Relaxed surfaces of MgSiAl2P4 (I-42m)

Miller indices refer to the conventional cell with roughly a = 5.5 Å, c = 10.8 Å. A slab's termination, or an adsorbate's site, needn't be the most stable one. Unless it was free, the lattice is the bulk crystal's, which may come from another functional.

A (110) slab (6 Al, 3 Mg, 12 P and 3 Si atoms), relaxed in r2SCAN with the first 8 atoms held:
24
Lattice="6.6246 0 0 -1.9264 6.3383 0 0 0 24.344" pbc="T T F"
P 3.426 2.371 11.105
Al 3.312 0 11.267
Al -0.963 3.169 11.267
P -0.849 5.54 11.429
Si 0 0 13.239
P 0.001 2.253 13.239
Mg 2.349 3.169 13.239
P 2.543 5.682 13.239
P -0.907 5.583 6.909
P 3.324 2.446 7.349
Al 2.958 0.118 7.735
Al 5.446 3.474 7.735
Mg -1.871 6.297 9.173
P 0.212 2.467 9.319
Si 2.364 3.158 9.254
P 2.4 5.418 9.319
P -0.83 5.526 15.024
Al -0.937 3.166 15.248
Al 1.397 6.315 15.248
P 3.439 2.361 15.44
Si 1.997 3.43 16.719
Mg 6.428 0.145 16.909
P 0.083 2.612 17.305
P 2.224 5.499 17.305

A (102) slab (12 Al, 6 Mg, 24 P and 6 Si atoms), relaxed in r2SCAN:
48
Lattice="5.5788 0 0 0 15.4203 0 0 0 24.1197" pbc="T T F"
P 1.63 7.528 6.924
P 1.171 3.745 6.958
P 1.419 11.139 7.214
P 1.226 14.982 7.18
Mg 2.506 1.704 7.493
Al 2.479 5.454 7.671
Si 2.498 9.304 7.768
Al 2.486 13.162 7.784
Al 0.153 3.48 9.041
Mg 0.093 7.348 8.987
P 4.365 13.204 9.133
Si 0.095 15.072 9.089
P 4.379 1.501 9.187
P 4.158 9.351 9.202
Al 0.038 11.212 9.163
P 4.2 5.325 9.265
P 1.601 3.463 10.973
P 1.328 15.074 11.008
Al 2.896 1.458 11.076
Si 2.876 5.317 11.1
P 1.564 7.166 11.093
Al 2.843 9.168 11.199
P 1.345 11.015 11.153
Mg 2.852 13.062 11.189
Mg 0.062 3.287 12.931
Al 0.054 7.181 12.921
P 4.134 5.335 12.967
P 4.353 9.183 13.027
Si 0.087 11.032 13.02
Al 0.106 14.891 13.044
P 4.118 1.276 13.112
P 4.39 12.886 13.147
P 1.369 6.998 14.917
P 1.411 11.025 14.855
P 1.59 14.848 14.933
Si 2.885 1.277 15.031
P 1.575 3.146 14.986
Al 2.828 5.137 14.957
Mg 2.882 9.001 15.133
Al 2.943 12.869 15.078
Al 5.276 3.187 16.336
Si 5.288 7.046 16.351
Al 5.268 10.896 16.448
Mg 5.295 14.645 16.626
P 4.015 1.367 16.94
P 4.209 5.21 16.906
P 4.419 8.821 17.196
P 3.96 12.604 17.161

A (103) slab (16 Al, 8 Mg, 32 P and 8 Si atoms), relaxed in r2SCAN:
64
Lattice="5.5788 0 0 0 19.8344 0 0 0 26.2953" pbc="T T F"
P 4.136 4.663 7.398
Si 4.821 2.627 7.931
P 2.173 13.974 8.07
P 3.858 8.461 8.156
P 1.471 18.177 8.171
Al 5.156 6.551 8.338
Al 2.701 16.234 8.521
Mg 2.912 0.434 8.571
P 1.264 2.446 8.817
Mg 5.062 10.509 8.868
P 3.84 12.795 9.101
Al 2.669 4.316 9.233
Al 0.237 14.114 9.573
P 1.448 6.31 9.682
P 4.637 16.146 9.774
Si 2.727 8.164 10.049
Si 0.306 17.99 10.076
P 1.426 9.985 10.519
P 4.457 19.711 10.504
Al 0.055 1.89 10.824
Al 2.794 11.913 11.049
P 4.065 3.725 11.121
Mg 5.502 5.75 11.639
P 1.346 13.653 11.591
Mg 3.008 15.59 11.709
P 3.976 7.769 11.931
P 1.475 17.592 11.981
Al 5.566 9.488 12.396
Al 2.984 19.375 12.358
P 1.618 1.526 12.568
P 4.319 11.463 12.809
Si 2.818 3.372 12.959
Si 0.028 13.262 13.336
P 1.53 5.17 13.486
P 4.408 15.108 13.728
Al 2.777 7.146 13.9
Al 0.195 17.094 13.938
P 4.264 18.876 14.314
P 1.187 8.865 14.364
Mg 0.218 1.044 14.586
P 4.135 2.98 14.704
Mg 2.713 10.884 14.656
Al 0.004 4.72 15.247
P 1.276 12.909 15.174
Al 2.844 14.744 15.471
P 4.216 6.648 15.776
P 1.667 16.757 15.791
Si 5.517 8.47 16.246
Si 3.095 18.478 16.22
P 1.848 0.488 16.522
P 4.237 10.324 16.614
Al 3.026 2.52 16.722
Al 5.459 12.318 17.063
P 1.05 3.839 17.194
Mg 2.272 6.125 17.427
P 4.054 14.187 17.478
Mg 0.123 16.199 17.724
Al 5.49 0.4 17.774
Al 2.367 10.083 17.957
P 1.069 8.173 18.139
P 4.26 18.291 18.125
P 4.963 2.66 18.226
Si 2.032 14.007 18.365
P 1.346 11.971 18.897

A (211) slab (10 Al, 5 Mg, 20 P and 5 Si atoms), relaxed in r2SCAN with the first 14 atoms held:
40
Lattice="6.6246 0 0 -0.4227 10.2934 0 0 0 26.0146" pbc="T T F"
P 1.928 2.262 11.155
Al 2.89 8.026 11.411
P 0.654 8.825 11.567
Si 1.926 4.343 12.018
P 6.396 4.949 12.27
Al 0.963 0.659 12.625
P 5.353 1.335 13.081
Mg 6.202 7.27 13.233
P 3.854 8.116 13.584
Al 5.239 3.587 13.84
P 3.003 4.386 13.996
Si 3.853 10.197 14.447
P 2.12 0.51 14.699
Al 2.89 6.514 15.055
P 2.007 3.493 7.3
Si 3.71 2.405 7.965
P 0.461 10.202 8.027
Al 3.141 0.025 8.357
Mg 1.708 5.661 8.527
P 6.107 6.757 8.541
Al 0.917 2.112 8.926
P 5.404 3.129 9.124
Si -0.341 8.725 9.533
P 4.109 9.368 9.91
Al 5.301 5.281 10.163
P 3.02 5.783 10.652
Mg 4.338 1.487 10.833
P 0.668 7.195 15.355
Mg 1.978 2.792 15.758
P 6.284 3.756 16.009
Al 0.566 9.315 16.373
P 5.336 0.024 16.479
Si 6.307 5.871 16.83
Al 4.85 2.292 17.091
P 4.173 6.516 17.089
Mg 3.469 8.783 17.892
Al 2.719 5.026 18.085
P 2.905 2.741 18.163
P 1.101 8.578 18.616
P 0.827 6.331 18.726
